Relaxed crystal structures

Li2Ni4Si4O13 (P-1), relaxed in r2SCAN+U:
{"group": "P-1", "cell": {"a": 6.707, "b": 7.798, "c": 9.889, "alpha": 68.64, "beta": 80.53, "gamma": 77.74}, "sites": [["Li", "2i", 0.2181, 0.5038, 0.1244], ["Li", "2i", 0.2707, 0.938, 0.5656], ["Ni", "2i", 0.0847, 0.542, 0.6187], ["Ni", "2i", 0.0868, 0.1859, 0.9911], ["Ni", "2i", 0.418, 0.4621, 0.3788], ["Ni", "2i", 0.4265, 0.8101, 0.0132], ["Si", "2i", 0.069, 0.844, 0.2931], ["Si", "2i", 0.2727, 0.5723, 0.8282], ["Si", "2i", 0.2685, 0.1535, 0.2832], ["Si", "2i", 0.3827, 0.1479, 0.7087], ["O", "2i", 0.0953, 0.4452, 0.8428], ["O", "2i", 0.1203, 0.9955, 0.3549], ["O", "2i", 0.1341, 0.6288, 0.3945], ["O", "2i", 0.1313, 0.8919, 0.1195], ["O", "2i", 0.1737, 0.1091, 0.6766], ["O", "2i", 0.2056, 0.311, 0.3565], ["O", "2i", 0.2112, 0.7025, 0.9303], ["O", "2i", 0.2843, 0.6889, 0.6515], ["O", "2i", 0.2857, 0.2373, 0.1081], ["O", "2i", 0.3883, 0.0938, 0.8823], ["O", "2i", 0.4065, 0.3579, 0.6048], ["O", "2i", 0.4767, 0.0169, 0.3503], ["O", "2i", 0.4925, 0.5463, 0.1534]]}

Cu2NiSiO5 (C2/m), relaxed in r2SCANh:
{"group": "C2/m", "cell": {"a": 9.305, "b": 6.234, "c": 7.901, "beta": 118.83}, "sites": [["Cu", "4e", 0.25, 0.25, 0], ["Cu", "4i", 0.1131, 0, 0.2002], ["Ni", "4h", 0, 0.262, 0.5], ["Si", "4i", 0.2717, 0, 0.6476], ["O", "4i", 0.1044, 0, 0.4333], ["O", "4i", 0.129, 0, 0.9705], ["O", "4i", 0.4352, 0, 0.6266], ["O", "8j", 0.2438, 0.2171, 0.7447]]}

Li4Ni2Si3O10 (C2/c), relaxed in r2SCAN+U:
{"group": "C2/c", "cell": {"a": 9.001, "b": 5.446, "c": 16.584, "beta": 97.93}, "sites": [["Li", "8f", 0.1954, 0.1334, 0.2217], ["Li", "8f", 0.2455, 0.4231, 0.4476], ["Ni", "8f", 0.0965, 0.407, 0.0802], ["Si", "4e", 0, 0.6159, 0.25], ["Si", "8f", 0.0654, 0.0948, 0.9014], ["O", "8f", 0.0649, 0.345, 0.9556], ["O", "8f", 0.0965, 0.0422, 0.11], ["O", "8f", 0.1024, 0.1949, 0.8118], ["O", "8f", 0.1172, 0.4645, 0.2054], ["O", "8f", 0.2058, 0.0791, 0.4345]]}
